Relaxed structures from a DFT study of these cases:
- Mo(C6H6)2 adsorbed on a full inhibitor layer of acetylacetone (enol) (bound by Hacac → C5H7O2* + ½ H2; 3.3 per nm²) on bare Mo(110)
- the reaction [C5H7O2]* + Mo(C6H6)2 → [C5H7O2]Mo(C6H6)* + C6H6 at a full inhibitor layer of acetylacetone (enol) (bound by Hacac → C5H7O2* + ½ H2; 3.3 per nm²) on bare Mo(110)
- the reaction Mo(C6H6)2 → C12H11Mo* + H* (by C-H scission) at a full inhibitor layer of acetylacetone (enol) (bound by Hacac → C5H7O2* + ½ H2; 3.3 per nm²) on bare Mo(110)
- Mo(C6H6)2 adsorbed on a full inhibitor layer of acetylacetone (enol) (bound by Hacac → C5H7O2* + ½ H2; 3.3 per nm²), less one molecule per cell, on bare Mo(110)
- the reaction Mo(C6H6)2 → C12H11Mo* + H* (by C-H scission) at a full inhibitor layer of acetylacetone (enol) (bound by Hacac → C5H7O2* + ½ H2; 3.3 per nm²), less one molecule per cell, on bare Mo(110)
- the reaction [C5H7O2]* + Mo(C6H6)2 → [C5H7O2]Mo(C6H6)* + C6H6 at a full inhibitor layer of acetylacetone (enol) (bound by Hacac → C5H7O2* + ½ H2; 3.3 per nm²), less one molecule per cell, on bare Mo(110)

They can include metastable forms and reference structures, such as a clean host or a free molecule. Learned potentials proposed many of the starting structures, and made any amorphous part.

A slab (C32H40Mo89O8), relaxed in r2SCAN+rVV10 with the first 44 atoms held:
169
Lattice="12.9631 0 0 -6.1003 11.8623 0 0 0 27.5" pbc="T T F"
Mo 6.482 0 6
Mo 9.15 0.539 6
Mo 11.819 1.078 6
Mo 1.525 1.618 6
Mo 4.194 2.157 6
Mo 6.863 2.696 6
Mo 9.532 3.235 6
Mo -0.762 3.774 6
Mo 1.906 4.314 6
Mo 4.575 4.853 6
Mo 7.244 5.392 6
Mo -3.05 5.931 6
Mo -0.381 6.47 6
Mo 2.288 7.01 6
Mo 4.957 7.549 6
Mo 7.625 8.088 6
Mo -2.669 8.627 6
Mo 0 9.166 6
Mo 2.669 9.706 6
Mo 5.338 10.245 6
Mo -4.957 10.784 6
Mo -2.288 11.323 6
Mo 0 0 8.223
Mo 2.669 0.539 8.223
Mo 5.338 1.078 8.223
Mo 8.007 1.618 8.223
Mo 10.676 2.157 8.223
Mo 0.381 2.696 8.223
Mo 3.05 3.235 8.223
Mo 5.719 3.774 8.223
Mo 8.388 4.314 8.223
Mo -1.906 4.853 8.223
Mo 0.763 5.392 8.223
Mo 3.431 5.931 8.223
Mo 6.1 6.47 8.223
Mo 8.769 7.01 8.223
Mo -1.525 7.549 8.223
Mo 1.144 8.088 8.223
Mo 3.813 8.627 8.223
Mo 6.482 9.166 8.223
Mo -3.813 9.706 8.223
Mo -1.144 10.245 8.223
Mo 1.525 10.784 8.223
Mo 4.194 11.323 8.223
Mo 9.15 0.511 10.411
Mo 11.822 1.071 10.427
Mo 6.858 2.666 10.4
Mo 9.516 3.268 10.441
Mo 1.891 4.343 10.412
Mo 7.632 8.074 10.402
Mo -2.683 8.625 10.402
Mo 5.36 10.253 10.437
Mo 6.498 0.002 10.452
Mo 1.545 1.6 10.463
Mo 4.213 2.158 10.487
Mo -0.746 3.775 10.453
Mo 4.576 4.853 10.51
Mo 7.246 5.391 10.462
Mo -3.04 5.933 10.464
Mo -0.366 6.477 10.497
Mo 2.263 6.991 10.491
Mo 4.956 7.543 10.472
Mo 0.01 9.18 10.466
Mo 2.665 9.693 10.504
Mo -4.956 10.799 10.506
Mo -2.28 11.316 10.454
Mo 10.706 2.118 12.539
Mo 3.767 8.621 12.53
Mo 0.005 0.052 12.637
Mo 5.275 1.077 12.608
Mo 8.068 1.619 12.635
Mo 0.385 2.797 12.584
Mo 2.895 3.237 12.626
Mo 8.328 4.284 12.589
Mo -1.539 7.685 12.56
Mo 6.5 9.065 12.643
Mo -3.808 9.727 12.6
Mo -1.147 10.309 12.592
Mo 2.6 0.609 12.734
Mo 5.88 3.731 12.741
Mo 3.482 5.85 12.683
Mo 6.138 6.541 12.674
Mo 8.798 6.958 12.671
Mo 1.504 10.757 12.696
Mo 4.199 11.315 12.65
Mo -1.753 4.87 12.771
Mo 0.715 5.48 12.754
Mo 1.1 8.156 12.863
H 2.722 7.472 13.686
O 9.533 5.37 14.029
O 8.795 0.123 14.079
O -1.346 3.132 14.128
O 5.779 10.815 14.081
O 5.245 2.343 14.26
O 4.902 6.263 14.295
O 1.402 0.142 14.369
C 3.788 4.181 14.479
C 9.352 2.386 14.603
C 3.919 2.709 14.58
C 5.136 4.877 14.557
O 0.548 6.553 14.554
C -1.825 7.013 14.648
C 7.786 9.627 14.611
C -4.203 10.718 14.618
C 8.389 1.303 14.728
C 10.786 2.109 14.658
C -0.781 5.944 14.661
C -3.244 6.625 14.688
C 1.123 9.726 14.659
C 6.338 9.679 14.686
H -1.029 9.415 14.765
H 8.983 3.331 15.01
H 8.148 8.755 15.135
H 3.26 9.99 15.113
H 3.026 4.546 15.167
H -1.621 7.777 15.401
C -0.129 9.613 15.353
H -0.531 1.058 15.547
H 4.634 8.679 15.539
C 2.281 9.857 15.549
H -2.313 11.168 15.583
H 6.651 0.464 15.658
C 11.401 1.335 15.775
H 6.906 4.983 15.81
H 7.88 6.702 15.837
C 5.603 9.08 15.836
C -3.245 10.643 15.777
C 7.463 1.156 15.882
H 2.336 2.05 15.895
C 3.425 2.091 15.862
H -0.095 4.274 15.887
C 5.852 4.716 15.883
C -0.816 5.089 15.91
H 3.098 6.146 15.919
H 10.829 0.425 15.965
H 3.803 1.08 15.96
H -1.809 4.657 16.038
C 8.96 6.713 15.986
H -2.994 9.599 15.961
H 7.039 2.129 16.119
Mo 1.346 8.047 16.11
H 5.791 3.687 16.226
H 6.18 8.244 16.233
H -3.737 7.628 16.516
H 5.376 5.358 16.636
H 9.227 5.874 16.642
H 5.462 9.816 16.64
H 11.391 1.942 16.69
H 3.783 2.672 16.72
H -3.707 11.053 16.685
H 8.004 0.785 16.76
H -0.606 5.726 16.78
C -0.244 9.472 16.761
H 1.75 4.277 16.913
C 2.575 6.279 16.862
C 2.132 9.989 16.953
H -1.203 9.264 17.218
H 3.831 7.982 17.378
C 1.93 5.176 17.488
C 0.901 9.692 17.568
H 3.017 10.108 17.567
C 2.97 7.396 17.667
H 0.838 9.574 18.643
C 1.56 5.228 18.805
C 2.574 7.409 19.038
H 1.066 4.38 19.263
C 1.864 6.374 19.583
H 2.889 8.237 19.665
H 1.582 6.401 20.629

A slab (C26H34Mo89O8), relaxed in r2SCAN+rVV10 with the first 44 atoms held:
157
Lattice="12.9631 0 0 -6.1003 11.8623 0 0 0 27.5" pbc="T T F"
Mo 6.482 0 6
Mo 9.15 0.539 6
Mo 11.819 1.078 6
Mo 1.525 1.618 6
Mo 4.194 2.157 6
Mo 6.863 2.696 6
Mo 9.532 3.235 6
Mo -0.762 3.774 6
Mo 1.906 4.314 6
Mo 4.575 4.853 6
Mo 7.244 5.392 6
Mo -3.05 5.931 6
Mo -0.381 6.47 6
Mo 2.288 7.01 6
Mo 4.957 7.549 6
Mo 7.625 8.088 6
Mo -2.669 8.627 6
Mo 0 9.166 6
Mo 2.669 9.706 6
Mo 5.338 10.245 6
Mo -4.957 10.784 6
Mo -2.288 11.323 6
Mo 0 0 8.223
Mo 2.669 0.539 8.223
Mo 5.338 1.078 8.223
Mo 8.007 1.618 8.223
Mo 10.676 2.157 8.223
Mo 0.381 2.696 8.223
Mo 3.05 3.235 8.223
Mo 5.719 3.774 8.223
Mo 8.388 4.314 8.223
Mo -1.906 4.853 8.223
Mo 0.763 5.392 8.223
Mo 3.431 5.931 8.223
Mo 6.1 6.47 8.223
Mo 8.769 7.01 8.223
Mo -1.525 7.549 8.223
Mo 1.144 8.088 8.223
Mo 3.813 8.627 8.223
Mo 6.482 9.166 8.223
Mo -3.813 9.706 8.223
Mo -1.144 10.245 8.223
Mo 1.525 10.784 8.223
Mo 4.194 11.323 8.223
Mo 9.148 0.522 10.427
Mo 11.824 1.066 10.433
Mo 6.834 2.669 10.393
Mo 9.521 3.262 10.411
Mo 1.879 4.348 10.406
Mo 7.24 5.389 10.444
Mo 2.273 7.007 10.437
Mo 7.64 8.065 10.419
Mo -2.67 8.604 10.427
Mo 5.371 10.253 10.446
Mo 0.394 11.857 10.445
Mo 1.555 1.611 10.457
Mo 4.206 2.157 10.491
Mo -0.741 3.779 10.468
Mo 4.566 4.854 10.499
Mo -3.033 5.949 10.497
Mo -0.389 6.48 10.542
Mo 4.967 7.543 10.47
Mo -0.018 9.17 10.476
Mo 2.695 9.719 10.466
Mo -4.945 10.795 10.499
Mo -2.268 11.315 10.466
Mo 8.276 4.25 12.541
Mo 3.793 8.607 12.512
Mo 0.066 0.049 12.621
Mo 8.035 1.642 12.57
Mo 10.663 2.068 12.55
Mo 0.376 2.783 12.582
Mo 2.903 3.232 12.636
Mo 8.814 6.959 12.649
Mo 1.201 8.162 12.596
Mo -3.771 9.694 12.597
Mo -1.086 10.308 12.585
Mo 2.64 0.589 12.703
Mo 5.265 1.096 12.657
Mo 5.831 3.769 12.721
Mo -1.885 4.806 12.698
Mo 3.363 5.89 12.689
Mo 6.103 6.532 12.684
Mo 6.555 9.064 12.67
Mo 1.579 10.798 12.654
Mo 4.223 11.33 12.676
Mo 0.828 5.506 12.787
Mo -1.512 7.564 12.851
O 9.349 5.307 14.021
H -0.273 8.633 13.984
O 5.856 10.793 14.029
O -1.405 3.051 14.162
O 5.178 2.438 14.292
O 4.777 6.445 14.265
O 2.783 11.553 14.328
O 1.494 0.126 14.367
C 3.776 4.339 14.479
C 5.107 5.07 14.518
C -1.544 6.195 14.488
C 9.336 2.1 14.619
C 3.869 2.869 14.615
C -2.974 6.478 14.619
C -4.113 10.697 14.607
C 8.409 0.975 14.678
C 10.789 1.938 14.654
C 7.85 9.635 14.679
C 6.407 9.706 14.716
O 0.507 5.159 14.861
H 8.915 3.026 15.018
H 3.027 4.777 15.152
Mo 0.327 7.291 15.239
H 8.202 8.776 15.23
H 2.334 9.689 15.295
C -0.733 5.43 15.379
H -2.191 11.259 15.412
H 6.525 0.352 15.507
H -0.454 0.979 15.518
H 4.53 9.185 15.543
C 11.458 1.169 15.744
H -2.665 9.599 15.722
C -3.042 10.622 15.67
C 7.403 0.936 15.79
C 5.868 4.954 15.82
H 6.797 5.525 15.776
H 8.279 7.026 15.821
C 5.58 9.19 15.841
H 10.948 0.217 15.891
H 3.303 1.203 15.867
C 3.313 2.286 15.882
C 9.34 6.802 15.937
H 3.31 7.428 15.885
C 1.779 8.993 15.912
H 7.061 1.942 16.027
H 2.285 2.626 16.021
H 6.117 3.913 16.025
H 0.045 10.264 15.963
H 5.866 8.168 16.092
C 2.325 7.718 16.225
H -1.871 3.881 16.294
C 0.478 9.34 16.32
H -3.128 7.653 16.404
C -1.173 4.666 16.583
H 5.256 5.338 16.648
H 9.412 5.944 16.614
H 7.854 0.494 16.689
H 11.397 1.73 16.685
H 3.916 2.62 16.738
H 5.678 9.82 16.735
H -3.428 10.916 16.656
H -0.305 4.199 17.051
C 1.598 6.902 17.138
C -0.322 8.438 17.073
H -1.672 5.304 17.309
H 1.994 5.93 17.41
H -1.302 8.728 17.427
C 0.309 7.255 17.556
H -0.243 6.579 18.194
